Relaxed crystal structures

LiSrAgSiS4 (I-4), relaxed in r2SCAN:
{"group": "I-4", "cell": {"a": 6.607, "c": 7.756}, "sites": [["Ag", "2c", 0, 0.5, 0.25], ["Li", "2d", 0, 0.5, 0.75], ["Sr", "2a", 0, 0, 0], ["Si", "2b", 0, 0, 0.5], ["S", "8g", 0.1966, 0.179, 0.345]]}

Ag2BeSiS4 (I-42m), relaxed in r2SCAN:
{"group": "I-42m", "cell": {"a": 4.996, "c": 12.262}, "sites": [["Ag", "4d", 0, 0.5, 0.25], ["Be", "2a", 0, 0, 0], ["Si", "2b", 0, 0, 0.5], ["S", "8i", 0.2502, 0.2502, 0.0997]]}
